Relaxed crystal structures

NbNF2 (P-3m1), relaxed in r2SCAN+rVV10:
{"group": "P-3m1", "cell": {"a": 3.658, "c": 8.019}, "sites": [["Nb", "2d", "1/3", "2/3", 0.1594], ["N", "2d", "1/3", "2/3", 0.8972], ["F", "2c", 0, 0, 0.2344], ["F", "2d", "1/3", "2/3", 0.3915]]}

NbNF2 (Pnma), relaxed in r2SCAN+rVV10:
{"group": "Pbnm", "cell": {"a": 4.108, "b": 12.997, "c": 3.853}, "sites": [["Nb", "4c", 0.0247, 0.0926, 0.25], ["N", "4c", 0.5875, 0.4384, 0.25], ["F", "4c", 0.5207, 0.103, 0.25], ["F", "4c", -0.0379, 0.236, 0.25]]}

NbNF2 (P21/c), relaxed in r2SCAN+rVV10:
{"group": "P2_1/c", "cell": {"a": 7.244, "b": 5.121, "c": 5.095, "beta": 86.02}, "sites": [["Nb", "4e", -0.1422, 0.0247, 0.2604], ["N", "4e", -0.0321, 0.7593, 0.4992], ["F", "4e", -0.2787, 0.3556, 0.3966], ["F", "4e", -0.3745, -0.119, 0.3233]]}

NbNF2 (Pna21), relaxed in r2SCAN+rVV10:
{"group": "Pna2_1", "cell": {"a": 5.579, "b": 5.374, "c": 7.795}, "sites": [["Nb", "4a", 0.5024, 0.0446, 0], ["N", "4a", 0.7074, 0.2877, -0.0548], ["F", "4a", 0.2554, 0.7236, 0.053], ["F", "4a", 0.4888, 0.1115, 0.2567]]}

NbNF2 (Pbca), relaxed in r2SCAN+rVV10:
{"group": "Pbca", "cell": {"a": 14.519, "b": 5.142, "c": 5.055}, "sites": [["Nb", "8c", 0.1781, 0.0246, 0.2689], ["N", "8c", 0.2361, 0.7305, 0.52], ["F", "8c", 0.1078, 0.3577, 0.4153], ["F", "8c", 0.0648, -0.1202, 0.344]]}

NbNF2 (P21/c), relaxed in r2SCAN+rVV10:
{"group": "P2_1/c", "cell": {"a": 7.384, "b": 5.005, "c": 5.66, "beta": 81.45}, "sites": [["Nb", "4e", -0.1716, 0.0436, 0.1966], ["N", "4e", -0.072, 0.3132, 0.3737], ["F", "4e", -0.2526, -0.2963, -0.0284], ["F", "4e", -0.4123, 0.1504, 0.1903]]}

NbNF2 (Pbca), relaxed in r2SCAN+rVV10:
{"group": "Pbca", "cell": {"a": 14.05, "b": 5.842, "c": 5.131}, "sites": [["Nb", "8c", 0.1726, 0.0644, 0.2482], ["N", "8c", 0.2414, 0.3669, 0.4195], ["F", "8c", 0.0911, 0.3436, 0.0528], ["F", "8c", 0.0773, -0.1296, 0.1296]]}

NbNF2 (Pbca), relaxed in r2SCAN+rVV10:
{"group": "Pbca", "cell": {"a": 14.913, "b": 5.128, "c": 5.074}, "sites": [["Nb", "8c", -0.069, 0.0248, 0.246], ["N", "8c", -0.0158, 0.7599, 0.4976], ["F", "8c", -0.1337, 0.3616, 0.3646], ["F", "8c", -0.1826, -0.1086, 0.2933]]}

NbNF2 (P21/c), relaxed in r2SCAN+rVV10:
{"group": "P2_1/c", "cell": {"a": 7.099, "b": 5.651, "c": 5.57, "beta": 81.72}, "sites": [["Nb", "4e", 0.1664, 0.0904, 0.8379], ["N", "4e", 0.0326, 0.1295, 0.1795], ["F", "4e", 0.3144, 0.1303, 0.4895], ["F", "4e", 0.3655, -0.1149, 0.8753]]}

NbNF2 (P21/c), relaxed in r2SCAN+rVV10:
{"group": "P2_1/c", "cell": {"a": 5.752, "b": 5.437, "c": 13.006, "beta": 98.3}, "sites": [["Nb", "4e", 0.1112, 0.231, 0.4503], ["Nb", "4e", 0.2165, 0.5316, 0.2309], ["N", "4e", 0.024, 0.2445, 0.78], ["N", "4e", 0.1446, 0.0173, 0.5818], ["F", "4e", 0.1568, 0.008, 0.0681], ["F", "4e", 0.2959, 0.5291, 0.3971], ["F", "4e", 0.3735, 0.066, 0.4182], ["F", "4e", 0.4874, 0.7302, 0.7535]]}
